Relaxed surfaces of GeSi2Se6 (C2/c)

Miller indices refer to the conventional cell with roughly a = 13.3 Å, b = 13.7 Å, c = 6.2 Å, beta = 116.7°. A slab's termination, or an adsorbate's site, needn't be the most stable one. Unless it was free, the lattice is the bulk crystal's, which may come from another functional.

A (110) slab (4 Ge, 24 Se and 8 Si atoms), relaxed in r2SCAN+rVV10 with the first 18 atoms held:
36
Lattice="6.0337 0 0 2.9289 8.8394 0 0 0 31.5757" pbc="T T F"
Se 6.016 2.612 12.014
Se 2.787 7.824 12.326
Ge 4.437 0.892 12.389
Si 5.102 4.672 12.428
Se 2.941 4.332 13.045
Si 8.119 6.307 13.867
Se 2.858 0.738 14.143
Se 5.957 5.738 14.283
Se 5.934 1.979 15.718
Se 2.999 6.979 15.858
Si 3.772 1.41 16.133
Se 2.917 3.385 16.956
Si 6.789 3.045 17.573
Ge 7.454 6.825 17.612
Se 6 8.733 17.675
Se 5.875 5.105 17.987
Se 6.088 1.709 19.273
Se 2.875 7.13 19.496
Se 3.217 0.741 6.918
Si 1.472 0.382 8.334
Se 6.338 2.33 8.25
Se 3.268 7.369 8.42
Ge 5.144 5.541 8.496
Si 4.12 1.998 8.643
Se 3.239 4.003 9.057
Se 3.356 0.424 10.16
Se 5.863 6.037 10.837
Se 3.182 3.73 20.78
Se 5.938 8.809 20.787
Ge 1.667 1.921 21.068
Si 2.218 5.77 21.22
Se 6.138 5.519 22.101
Si 5.197 7.593 22.535
Se 3.092 6.859 23.023
Se 0.731 1.612 23.267
Se 2.451 0.337 24.25

A (110) slab (6 Ge, 36 Se and 12 Si atoms), relaxed in r2SCAN+rVV10 with the first 15 atoms held:
54
Lattice="6.0337 0 0 2.9289 8.8394 0 0 0 40.3435" pbc="T T F"
Se 2.917 3.385 16.956
Si 6.789 3.045 17.573
Ge 7.454 6.825 17.612
Se 6 8.733 17.675
Se 5.875 5.105 17.987
Se 6.088 1.709 19.273
Se 2.875 7.13 19.496
Se 3.087 3.734 20.782
Se 2.963 0.106 21.094
Ge 1.508 2.014 21.157
Si 2.174 5.794 21.196
Se 6.045 5.454 21.813
Si 5.19 7.429 22.635
Se 5.963 1.86 22.911
Se 3.029 6.86 23.051
Se 3.293 0.787 6.962
Se 6.42 2.37 8.31
Si 1.566 0.425 8.405
Ge 5.214 5.598 8.519
Se 3.346 7.414 8.452
Si 4.2 2.039 8.685
Se 3.317 4.054 9.068
Se 3.412 0.476 10.206
Se 5.94 6.094 10.877
Se 6.013 2.63 12.051
Se 2.823 7.857 12.341
Si 5.152 4.745 12.449
Ge 4.481 0.896 12.486
Se 2.981 4.348 13.029
Si 2.105 6.295 13.871
Se 2.829 0.719 14.148
Se 6.006 5.702 14.369
Se 5.928 1.975 15.719
Se 3.021 6.969 15.869
Si 3.765 1.413 16.137
Se 3.008 3.012 24.628
Se 6.111 8.019 24.643
Si 6.851 2.487 24.928
Se 6.001 4.429 25.84
Se 6.062 0.874 26.306
Ge 4.494 7.876 26.359
Si 3.836 4.106 26.484
Se 2.926 6.176 26.839
Se 5.917 8.253 28.243
Se 3.127 2.936 28.319
Se 6.153 1.157 29.553
Se 6.35 4.917 29.634
Ge 4.861 3.105 29.972
Si 5.333 6.938 30.019
Se 3.228 6.673 30.904
Si 8.352 8.76 31.295
Se 6.211 8.111 31.766
Se 4 2.799 32.196
Se 5.7 1.416 33.063

A (20-1) slab (4 Ge, 24 Se and 8 Si atoms), relaxed in r2SCAN+rVV10:
36
Lattice="9.3688 0 0 -0.0299 9.3688 0 0 0 28.6487" pbc="T T F"
Se 6.126 7.514 7.824
Se 8.52 4.488 8.346
Si 7.545 6.454 8.916
Se 8.568 1.083 9.624
Ge 7.589 3.179 10.1
Se 5.23 3.469 10.118
Se 8.584 7.088 10.797
Se 5.342 9.145 10.948
Si 7.61 9.128 11.239
Se 2.097 0.599 12.21
Se 7.989 3.785 12.335
Si 5.706 3.884 12.308
Se 4.823 5.969 12.604
Ge 4.376 0.442 12.989
Se 8.068 0.119 13.455
Se 1.364 6.721 13.594
Si 0.871 8.933 13.844
Se 4.743 2.607 13.904
Se 1.256 3.411 14.745
Si 5.098 6.454 14.804
Se 4.604 8.666 15.054
Se 7.299 5.899 15.193
Ge 1.622 5.576 15.66
Se 1.176 0.049 16.044
Si 0.293 2.134 16.34
Se 7.378 2.233 16.313
Se 3.902 5.419 16.439
Si 7.728 6.259 17.409
Se 0.627 6.241 17.701
Se 6.753 8.299 17.852
Se 0.769 2.549 18.53
Ge 7.779 2.839 18.549
Se 6.8 4.935 19.025
Si 7.793 8.932 19.733
Se 6.848 1.53 20.302
Se 9.211 7.873 20.825

A (10-1) slab (8 Ge, 48 Se and 16 Si atoms), relaxed in r2SCAN+rVV10:
72
Lattice="11.6817 0 0 0 13.2707 0 0 0 26.15" pbc="T T F"
Se 2.269 0.292 6.955
Se 8.109 6.343 6.955
Se 1.534 9.623 7.063
Se 7.375 10.283 7.063
Se 4.583 7.611 7.289
Se 10.424 12.295 7.289
Si 3.007 8.688 8.543
Ge 5.992 9.057 8.519
Ge 0.151 10.849 8.519
Si 8.848 11.218 8.543
Si 8.37 6.675 8.993
Si 2.529 13.231 8.993
Se 1.572 7.349 9.74
Se 10.124 9.682 9.681
Se 4.283 10.224 9.681
Se 7.413 12.557 9.74
Se 7.205 2.842 10.012
Se 1.364 3.793 10.012
Se 4.078 1.133 10.122
Se 10.492 1.262 10.148
Se 4.652 5.373 10.148
Se 9.919 5.502 10.122
Se 7.192 8.037 10.312
Se 1.351 11.869 10.312
Si 8.354 1.052 10.901
Si 2.513 5.583 10.901
Ge 0.029 2.708 11.627
Ge 5.869 3.927 11.627
Si 3.436 1.131 12.313
Si 9.277 5.504 12.313
Se 1.395 9.447 12.851
Se 7.236 10.459 12.851
Se 1.292 1.244 13.034
Se 7.133 5.392 13.034
Se 9.89 7.597 13.04
Se 4.05 12.309 13.04
Se 7.814 0.962 13.11
Se 1.973 5.674 13.11
Se 4.73 7.879 13.116
Se 10.571 12.027 13.116
Se 4.628 2.812 13.299
Se 10.469 3.823 13.299
Si 2.586 7.767 13.837
Si 8.427 12.139 13.837
Ge 5.994 9.343 14.523
Ge 0.153 10.563 14.523
Si 9.35 7.687 15.249
Si 3.509 12.219 15.249
Se 10.513 1.401 15.838
Se 4.672 5.234 15.838
Se 1.944 7.768 16.028
Se 7.212 7.897 16.002
Se 1.371 12.009 16.002
Se 7.785 12.138 16.028
Se 10.499 9.477 16.138
Se 4.658 10.429 16.138
Se 4.451 0.714 16.41
Se 10.291 5.922 16.41
Se 7.581 3.046 16.469
Se 1.74 3.589 16.469
Si 9.334 0.04 17.157
Si 3.494 6.596 17.157
Si 3.015 2.052 17.607
Ge 0.03 2.421 17.631
Ge 5.871 4.214 17.631
Si 8.856 4.583 17.607
Se 1.44 0.976 18.861
Se 7.28 5.66 18.861
Se 4.488 2.987 19.087
Se 10.329 3.648 19.087
Se 3.754 6.928 19.195
Se 9.595 12.978 19.195

A (100) slab (4 Ge, 24 Se and 8 Si atoms), relaxed in r2SCAN+rVV10 with the first 14 atoms held:
36
Lattice="6.0337 0 0 0 13.2707 0 0 0 24.3675" pbc="T T F"
Se 2.999 2.909 10.159
Se 6.016 10.362 10.159
Se 6 5.426 10.365
Se 2.983 7.845 10.365
Ge 1.42 3.952 11.577
Ge 4.437 9.319 11.577
Se 2.875 5.426 12.79
Se 5.892 7.845 12.79
Se 5.875 2.909 12.996
Se 2.858 10.362 12.996
Se 2.917 0.937 13.358
Se 5.934 12.334 13.358
Si 0.755 1.089 14.046
Si 3.772 12.181 14.046
Se 2.027 2.057 6.84
Se 5.044 11.213 6.84
Se 0.202 3.544 7.104
Se 3.218 9.727 7.104
Se 3.011 5.788 7.501
Se 6.028 7.483 7.501
Si 0.86 5.479 8.254
Si 3.877 7.791 8.254
Si 1.931 1.207 9.003
Si 4.948 12.064 9.003
Se 5.763 0.874 9.594
Se 2.746 12.397 9.594
Si 2.178 5.499 14.943
Si 5.195 7.772 14.943
Se 5.999 5.651 15.506
Se 2.983 7.619 15.506
Se 2.854 3.668 16.027
Se 5.87 9.603 16.027
Se 0.054 1.285 16.209
Se 3.071 11.986 16.209
Ge 0.72 3.376 17.22
Ge 3.737 9.895 17.22

A (11-1) slab (4 Ge, 24 Se and 8 Si atoms), relaxed in r2SCAN+rVV10 with the first 10 atoms held:
36
Lattice="9.312 0 0 -2.0419 9.1436 0 0 0 24.0388" pbc="T T F"
Se 5.745 1.026 10.561
Si 1.576 3.04 10.835
Se 0.651 5.135 10.899
Se -0.084 1.615 11.453
Se 4.088 6.486 11.597
Se 3.182 2.658 12.442
Se 7.354 7.529 12.586
Se 6.62 4.009 13.14
Si 5.694 6.104 13.204
Se 1.525 8.118 13.478
Se 4.959 0.97 6.84
Se -0.08 5.992 7.386
Se 8.618 2.589 7.891
Se 3.523 6.457 8.002
Si 4.224 1.071 8.817
Se 6.648 8.133 8.834
Si -0.896 4.588 8.941
Se 2.827 2.967 8.953
Ge 1.465 6.72 9.049
Se 6.215 4.552 9.442
Ge 7.848 1.099 9.556
Si 5.166 6.603 9.592
Se 0.685 8.741 9.868
Se 6.585 0.403 14.171
Si 2.104 2.54 14.446
Ge -0.578 8.045 14.483
Se 1.055 4.592 14.597
Ge 5.805 2.424 14.989
Si 8.166 4.555 15.098
Se 4.443 6.176 15.086
Se 0.622 1.011 15.205
Si 3.046 8.072 15.221
Se 3.747 2.687 16.037
Se -1.348 6.555 16.147
Se 7.35 3.151 16.653
Se 2.311 8.173 17.199

A (021) slab (6 Ge, 36 Se and 12 Si atoms), relaxed in r2SCAN+rVV10 with the first 20 atoms held:
54
Lattice="9.3688 0 0 4.0291 11.926 0 0 0 26.4965" pbc="T T F"
Se 3.93 4.991 11.135
Se 7.468 3.076 11.176
Ge 9.998 8.181 11.802
Se 9.62 5.847 11.858
Se 6.256 7.514 12.046
Se 12.28 8.729 12.303
Si 4.109 6.807 12.492
Se 5.624 11.426 12.87
Se 8.898 9.853 13.062
Si 6.652 9.427 13.21
Si 6.746 2.499 13.286
Se 4.5 2.073 13.435
Se 7.774 0.5 13.627
Si 9.288 5.119 14.005
Se 1.118 3.197 14.194
Se 7.141 4.412 14.45
Se 3.778 6.079 14.639
Ge 3.4 3.745 14.695
Se 5.929 8.85 15.321
Se 9.468 6.935 15.361
Se 1.398 1.279 7.222
Se 7.154 2.238 7.794
Se 3.795 3.87 7.801
Se 9.823 4.991 8.321
Si 1.782 3.126 8.513
Se 6.393 6.241 8.5
Se 3.236 7.701 8.491
Ge 7.625 4.306 8.836
Si 4.158 5.835 8.976
Ge 1.122 0.295 9.366
Se 6.407 10.172 9.49
Se 9.626 8.907 9.585
Si 7.075 1.214 9.818
Se 12.372 11.286 9.845
Se 4.843 0.8 10.183
Si 8.38 10.557 10.509
Se 1.646 2.21 10.628
Se 11.752 9.716 15.869
Si 5.018 1.369 15.988
Se 8.555 11.126 16.313
Se 1.026 0.64 16.651
Si 6.323 10.712 16.678
Se 3.772 3.019 16.911
Se 6.991 1.754 17.007
Ge 12.276 11.631 17.131
Si 9.239 6.091 17.52
Ge 5.773 7.621 17.66
Se 10.162 4.225 18.006
Se 7.005 5.686 17.996
Si 11.616 8.8 17.984
Se 3.575 6.935 18.176
Se 9.603 8.056 18.695
Se 6.244 9.688 18.702
Se 12 10.647 19.274

A (021) slab (10 Ge, 60 Se and 20 Si atoms), relaxed in r2SCAN+rVV10 with the first 20 atoms held:
90
Lattice="9.3688 0 0 4.0291 11.926 0 0 0 34.867" pbc="T T F"
Se 5.929 8.85 15.321
Se 9.468 6.935 15.361
Ge 7.968 0.114 15.987
Se 11.62 9.706 16.043
Se 8.256 11.373 16.231
Se 0.881 0.662 16.488
Si 6.109 10.666 16.677
Se 3.594 3.358 17.055
Se 6.869 1.786 17.247
Si 4.623 1.36 17.396
Si 8.745 6.358 17.472
Se 6.499 5.932 17.62
Se 9.774 4.359 17.812
Si 11.288 8.978 18.19
Se 3.118 7.056 18.379
Se 9.141 8.271 18.636
Se 5.778 9.938 18.824
Ge 5.4 7.604 18.88
Se 3.9 0.783 19.506
Se 11.468 10.794 19.547
Se 1.471 1.246 7.136
Se 7.248 2.225 7.711
Se 3.893 3.828 7.779
Se 9.917 4.943 8.322
Si 1.873 3.068 8.451
Se 3.399 7.654 8.49
Se 6.482 6.157 8.673
Ge 7.738 4.222 8.861
Si 4.225 5.756 9.019
Ge 1.189 0.219 9.264
Se 6.411 10.064 9.325
Se 9.727 8.784 9.477
Si 7.094 1.084 9.667
Se 12.428 11.186 9.725
Se 4.876 0.687 9.994
Si 8.399 10.418 10.324
Se 1.751 2.116 10.54
Se 7.657 2.844 11.126
Se 3.868 4.928 11.164
Ge 10.085 8.112 11.74
Se 9.573 5.815 11.843
Se 6.191 7.538 12.099
Se 12.26 8.706 12.385
Si 4.082 6.752 12.481
Se 8.666 9.922 12.666
Se 5.649 11.533 12.755
Si 6.31 9.553 13.195
Si 6.687 2.532 13.311
Se 4.474 2.059 13.421
Se 7.814 0.574 13.6
Si 9.278 5.12 14.007
Se 1.077 3.188 14.221
Se 7.094 4.474 14.39
Ge 3.366 3.743 14.697
Se 3.776 6.056 14.655
Se 9.592 1.661 20.212
Ge 10.002 3.975 20.17
Se 6.274 3.243 20.477
Se 2.922 4.529 20.646
Si 4.09 2.597 20.86
Se 5.554 7.144 21.267
Se 8.894 5.659 21.447
Si 6.681 5.186 21.556
Si 11.087 10.091 21.672
Se 11.748 8.111 22.112
Se 8.731 9.721 22.201
Si 9.286 0.966 22.386
Se 5.137 10.938 22.482
Se 7.177 0.18 22.768
Se 3.795 1.903 23.024
Ge 7.312 11.532 23.127
Se 9.5 2.79 23.703
Se 5.711 4.873 23.741
Se 2.248 5.602 24.327
Si 8.998 9.226 24.543
Se 8.492 7.031 24.873
Se 4.969 8.458 25.142
Si 6.274 6.634 25.2
Se 7.67 10.86 25.39
Se 10.986 9.58 25.542
Ge 2.81 7.499 25.603
Si 9.143 1.962 25.848
Ge 5.63 3.496 26.006
Se 6.886 1.561 26.194
Se 0.6 0.064 26.377
Si 2.126 4.65 26.416
Se 3.451 2.775 26.545
Se 9.475 3.89 27.088
Se 6.12 5.493 27.156
Se 2.528 6.472 27.731

A (131) slab (8 Ge, 48 Se and 16 Si atoms), relaxed in r2SCAN+rVV10 with the first 18 atoms held:
72
Lattice="9.3688 0 0 -3.3402 16.3304 0 0 0 27.0027" pbc="T T F"
Si 7.289 0.34 12.921
Si 1.406 13.953 12.898
Ge 0.629 7.537 13.063
Se 3.93 4.283 13.236
Se -0.84 13.579 13.151
Se 1.778 1.43 13.288
Se 5.624 10.947 13.264
Se 2.911 8.195 13.407
Se 6.256 6.955 13.47
Se 1.802 16.1 13.533
Se 5.147 14.86 13.596
Se 0.251 5.296 13.715
Se 2.435 12.108 13.739
Se 7.468 2.443 13.766
Se -0.47 9.476 13.852
Ge -1.94 15.518 13.94
Si 4.109 6.386 14.082
Si 6.652 9.102 14.105
Se 1.188 1.416 7.149
Se 5.433 11.189 7.344
Se -1.54 13.844 7.274
Se 1.026 16.281 7.412
Se 4.481 15.061 7.53
Se 1.814 12.226 7.607
Si -1.215 16.028 7.968
Si 5.818 13.304 8.138
Ge 2.28 14.486 8.181
Ge 5.185 10.766 9.658
Si 1.778 11.723 9.81
Se 3.437 6.053 10.103
Se 4.143 2.115 10.338
Se 6.448 8.829 10.31
Se 3.041 9.95 10.345
Se -0.452 11.507 10.333
Se -1.498 15.748 10.286
Se 6.71 4.701 10.442
Se 5.743 12.912 10.419
Se 0.754 3.412 10.502
Se 7.56 0.65 10.692
Si 4.479 4.318 10.735
Se 0.266 7.652 10.736
Se 2.317 13.831 10.678
Si 2.019 1.557 11.003
Si -0.964 9.497 11.193
Ge 7.954 2.896 11.289
Ge 3.445 3.829 15.713
Si -0.346 13.559 15.809
Si 0.01 5.168 16
Si 6.92 2.408 16.268
Se 3.838 6.075 16.311
Se 5.741 9.224 16.325
Se -1.577 15.403 16.267
Se 1.275 3.313 16.501
Se 4.689 2.024 16.561
Se 2.315 10.143 16.584
Se 7.255 4.61 16.665
Se 0.187 7.307 16.716
Se -0.859 11.549 16.67
Se 5.017 13.105 16.658
Se 1.61 14.227 16.693
Se 7.961 0.672 16.9
Si 6.281 11.332 17.192
Ge 2.873 12.289 17.345
Ge 5.779 8.57 18.822
Si 2.241 9.752 18.865
Si -0.096 7.027 19.034
Se 6.244 10.829 19.396
Se 3.577 7.994 19.473
Se 7.032 6.775 19.591
Se 0.23 9.212 19.729
Se 2.625 11.866 19.659
Se 0.841 5.309 19.854

A (131) slab (12 Ge, 72 Se and 24 Si atoms), relaxed in r2SCAN+rVV10 with the first 18 atoms held:
108
Lattice="9.3688 0 0 -3.3402 16.3304 0 0 0 33.1157" pbc="T T F"
Si 6.746 2.425 15.954
Si -0.08 5.142 15.977
Ge 2.629 12.34 16.119
Se 4.5 2.051 16.207
Se 3.778 6.232 16.344
Se 5.929 9.085 16.293
Se -1.746 15.75 16.32
Se -1.113 11.758 16.527
Se 4.911 12.998 16.463
Se 7.141 4.572 16.589
Se 1.118 3.332 16.653
Se 7.774 0.581 16.795
Se 0.099 7.245 16.823
Se 2.251 10.098 16.772
Se 1.529 14.279 16.909
Ge 3.4 3.991 16.996
Si 6.109 11.188 17.139
Si -0.717 13.905 17.162
Se 1.325 1.437 7.055
Se -1.483 13.864 7.208
Se 5.491 11.182 7.276
Se 4.56 15.079 7.536
Se 1.092 16.323 7.483
Se 1.897 12.266 7.577
Si -1.165 16.034 7.956
Si 5.887 13.283 8.085
Ge 2.36 14.507 8.152
Ge 5.254 10.724 9.596
Si 1.785 11.675 9.762
Se 3.603 6.108 9.97
Se 6.454 8.724 10.186
Se -0.432 11.351 10.182
Se -1.475 15.739 10.243
Se 0.8 3.341 10.268
Se 3.091 9.928 10.293
Se 4.153 2.2 10.393
Se 5.803 12.882 10.35
Se 6.627 4.736 10.498
Se 7.611 0.606 10.699
Se 0.408 7.511 10.67
Se 2.311 13.757 10.727
Si 2.066 1.535 10.987
Ge 7.994 2.92 10.987
Si 4.376 4.409 11.016
Si -0.921 9.313 11.058
Si 7.244 0.225 12.91
Si 1.331 13.964 12.902
Ge 0.757 7.446 13.033
Se 5.677 11.007 13.136
Se -0.883 13.558 13.141
Se 1.784 1.433 13.284
Se 3.939 4.231 13.283
Se 6.25 6.982 13.524
Se 2.941 8.193 13.473
Se -0.658 9.439 13.456
Se 1.731 16.109 13.489
Se 5.12 14.79 13.613
Se 0.216 5.258 13.699
Se 2.472 12.163 13.698
Se 7.532 2.336 13.761
Ge -1.98 15.53 13.92
Si 4.134 6.335 14.074
Si 6.358 9.21 14.059
Si 1.894 9.996 19.042
Si -0.329 7.12 19.057
Ge 8.008 0.8 19.195
Se 3.557 4.167 19.418
Se 5.812 11.073 19.417
Se -1.503 13.994 19.355
Se 0.908 1.54 19.502
Se 4.298 0.221 19.626
Se 3.088 8.138 19.643
Se -0.221 9.348 19.592
Se 6.686 6.892 19.66
Se 2.09 12.099 19.832
Se 4.245 14.897 19.831
Se 6.912 2.773 19.975
Se 0.352 5.323 19.98
Ge 5.272 8.884 20.083
Si 4.698 2.366 20.213
Si -1.215 16.105 20.206
Si 6.949 7.017 22.058
Si 1.653 11.921 22.1
Ge -1.965 13.41 22.129
Si 3.962 14.795 22.129
Se 3.717 2.573 22.389
Se 5.621 8.819 22.446
Se -1.582 15.724 22.417
Se -0.598 11.595 22.617
Se 1.876 14.131 22.723
Se 0.225 3.448 22.766
Se 2.938 6.402 22.823
Se 5.229 12.99 22.847
Se 7.504 0.591 22.873
Se 6.46 4.979 22.933
Se -0.425 7.606 22.93
Se 2.425 10.222 23.145
Si 4.244 4.656 23.354
Ge 0.775 5.607 23.52
Ge 3.669 1.823 24.963
Si 0.142 3.048 25.031
Si 7.194 0.297 25.159
Se 4.131 4.065 25.539
Se 4.937 0.007 25.633
Se 1.469 1.251 25.579
Se 0.538 5.148 25.84
Se 7.512 2.466 25.907
Se 4.703 14.893 26.061

A (010) slab (4 Ge, 24 Se and 8 Si atoms), relaxed in r2SCAN+rVV10:
36
Lattice="6.0337 0 0 -0.176 11.6803 0 0 0 25.2972" pbc="T T F"
Se 2.921 1.922 6.627
Se -0.08 9.758 6.627
Se 5.881 4.468 7.24
Se 2.994 7.212 7.24
Si 4.475 2.696 7.8
Si 4.399 8.984 7.8
Ge 4.437 5.84 8.466
Se -0.016 1.451 8.941
Se 2.857 10.229 8.941
Se 3.093 4.169 9.597
Se 5.782 7.511 9.597
Ge 4.525 0 10.012
Se 3.115 1.253 11.511
Se 5.76 10.427 11.511
Si 3.914 3.365 11.61
Si 4.96 8.316 11.61
Se 0.013 4.149 11.722
Se 2.828 7.531 11.722
Se 3.029 4.149 13.575
Se 5.845 7.531 13.575
Si 0.898 3.365 13.687
Si 1.943 8.316 13.687
Se 0.098 1.253 13.786
Se 2.743 10.427 13.786
Ge 1.508 0 15.285
Se 0.076 4.169 15.701
Se 2.765 7.511 15.701
Se 3.001 1.451 16.356
Se 5.873 10.229 16.356
Ge 1.42 5.84 16.831
Si 1.458 2.696 17.497
Si 1.383 8.984 17.497
Se 2.864 4.468 18.058
Se -0.023 7.212 18.058
Se 5.938 1.922 18.671
Se 2.937 9.758 18.671

A (310) slab (6 Ge, 36 Se and 12 Si atoms), relaxed in r2SCAN+rVV10 with the first 22 atoms held:
54
Lattice="6.0337 0 0 2.9289 20.745 0 0 0 27.1972" pbc="T T F"
Se 2.999 4.835 11.189
Se 2.787 16.841 11.367
Se 6 7.192 12.094
Se 5.787 19.198 12.273
Ge 1.42 5.436 12.843
Se 2.983 9.513 12.775
Si 5.102 14.028 12.792
Se 5.934 0.244 13.175
Se 6.016 11.986 13.287
Si 8.119 16.118 13.405
Se 2.941 13.98 13.495
Se 2.917 2.042 13.703
Si 6.701 20.649 13.792
Se 5.875 4.036 13.91
Se 5.957 15.778 14.022
Si 0.755 1.994 14.406
Se 2.875 6.509 14.422
Ge 4.437 10.586 14.354
Se 2.999 17.569 14.925
Se 5.892 8.83 15.103
Se 6 19.926 15.83
Se 2.858 11.187 16.009
Se 5.731 1.497 6.882
Se 1.736 4.938 7.774
Se 5.951 6.296 8.417
Si 4.966 1.631 8.881
Se 8.566 20.148 9.146
Ge 5.205 12.677 9.17
Se 2.736 1.515 9.373
Se 2.895 8.167 9.403
Si 1.817 3.579 9.649
Si 6.767 7.747 10.019
Se 5.87 9.913 9.988
Se 3.081 12.061 10.184
Se 5.785 3.074 10.467
Si 3.669 9.931 10.655
Se 5.79 14.516 10.693
Ge 7.904 19.053 11.133
Ge 6.917 17.714 16.064
Se 6.102 1.506 16.504
Si 2.189 6.092 16.543
Se 6.106 12.948 16.73
Se 2.777 3.961 17.013
Se 6.021 6.109 17.21
Si 5.124 8.275 17.178
Si 4.041 12.444 17.549
Se 2.963 7.856 17.794
Se 3.122 14.507 17.824
Ge 0.652 3.345 18.028
Se 6.254 16.62 18.051
Si 6.926 14.391 18.316
Se 5.941 9.726 18.781
Se 4.122 11.084 19.423
Se 6.16 14.526 20.315

A (310) slab (10 Ge, 60 Se and 20 Si atoms), relaxed in r2SCAN+rVV10 with the first 22 atoms held:
90
Lattice="6.0337 0 0 2.9289 20.745 0 0 0 34.6692" pbc="T T F"
Se 2.999 17.569 14.925
Se 5.892 8.83 15.103
Se 6 19.926 15.83
Se 2.858 11.187 16.009
Se 6.088 1.502 16.511
Si 2.174 6.017 16.527
Ge 7.454 18.17 16.579
Se 5.934 12.978 16.911
Se 3.087 3.975 17.023
Si 5.19 8.107 17.141
Se 6.045 5.969 17.231
Se 2.917 14.776 17.439
Si 3.772 12.638 17.528
Se 5.875 16.77 17.646
Se 3.029 7.767 17.758
Ge 1.508 2.575 18.09
Si 6.789 14.728 18.142
Se 2.875 19.243 18.158
Se 6.104 9.558 18.661
Se 2.963 0.819 18.839
Se 3.071 11.915 19.566
Se 5.963 3.176 19.744
Se 5.688 1.753 6.86
Se 1.794 4.954 7.846
Se 5.973 6.295 8.412
Si 4.977 1.712 8.877
Ge 5.169 12.637 9.076
Se 8.649 20.253 9.111
Se 2.756 1.526 9.408
Se 2.931 8.124 9.416
Si 1.824 3.576 9.706
Si 6.79 7.753 9.998
Se 5.89 9.913 10
Se 3.083 12.025 10.19
Se 5.793 3.096 10.525
Se 5.805 14.477 10.564
Si 3.682 9.905 10.66
Ge 8.046 19.228 11.13
Se 2.996 4.734 11.329
Se 2.805 16.986 11.309
Se 6.051 7.224 12.091
Se 5.914 19.274 12.176
Si 5.129 14.08 12.687
Se 2.996 9.468 12.783
Ge 1.415 5.471 12.876
Se 5.927 0.192 13.271
Se 6.017 12.028 13.261
Si 8.132 16.158 13.34
Se 2.946 14.03 13.378
Se 2.934 2.076 13.705
Si 6.64 20.672 13.809
Se 5.962 15.835 13.939
Se 5.888 4.072 14.017
Ge 4.441 10.604 14.331
Si 0.789 2.054 14.427
Se 2.891 6.513 14.443
Se 6.071 14.232 20.226
Si 8.174 18.691 20.242
Ge 4.522 10.141 20.338
Se 3.001 4.91 20.73
Se 3.074 16.673 20.652
Si 2.322 0.073 20.86
Se 6.029 18.669 20.964
Si 0.83 4.587 21.33
Se 6.017 6.716 21.291
Se 2.946 8.717 21.408
Se 3.036 20.553 21.398
Ge 7.548 15.274 21.794
Se 5.967 11.277 21.886
Si 3.834 6.665 21.982
Se 3.049 1.471 22.494
Se 2.912 13.521 22.579
Se 5.967 16.011 23.34
Se 6.158 3.759 23.36
Ge 0.917 1.517 23.539
Si 5.28 10.84 24.01
Se 3.158 6.268 24.105
Se 3.169 17.649 24.144
Se 5.88 8.72 24.479
Se 3.073 10.832 24.669
Si 2.172 12.992 24.671
Si 7.138 17.169 24.963
Se 6.031 12.621 25.254
Se 6.207 19.219 25.261
Se 0.314 0.492 25.559
Ge 3.793 8.108 25.593
Si 3.986 19.033 25.792
Se 2.99 14.45 26.257
Se 7.168 15.791 26.823
Se 3.275 18.992 27.809

A (110) slab (4 Ge, 24 Se and 8 Si atoms), relaxed in r2SCAN+rVV10 with the first 15 atoms held:
36
Lattice="6.0337 0 0 2.9289 8.8394 0 0 0 30.1499" pbc="T T F"
Se 5.934 1.979 12.163
Se 2.999 6.979 12.303
Si 3.772 1.41 12.579
Se 2.917 3.385 13.401
Si 6.789 3.045 14.018
Ge 7.454 6.825 14.057
Se 6 8.733 14.12
Se 5.875 5.105 14.432
Se 6.088 1.709 15.718
Se 2.875 7.13 15.941
Se 3.087 3.734 17.227
Se 2.963 0.106 17.539
Ge 1.508 2.014 17.602
Si 2.174 5.794 17.641
Se 6.045 5.454 18.258
Se 5.992 6.14 7.052
Se 5.737 8.492 7.176
Se 5.739 2.689 8.103
Ge 4.359 0.703 8.793
Si 5.114 4.83 8.822
Se 2.936 7.89 8.915
Se 2.944 4.393 9.381
Si 8.109 6.302 10.313
Se 2.835 0.76 10.594
Se 5.952 5.722 10.761
Si 5.301 7.48 19.166
Se 5.927 1.827 19.32
Se 3.102 6.768 19.585
Se 2.957 2.963 21.133
Se 6.023 8.294 21.102
Si 6.684 2.697 21.313
Si 3.691 5.048 21.581
Se 5.944 4.835 21.819
Se 6.028 1.298 22.911
Se 2.879 6.403 23.102
Ge 4.634 8.287 23.211
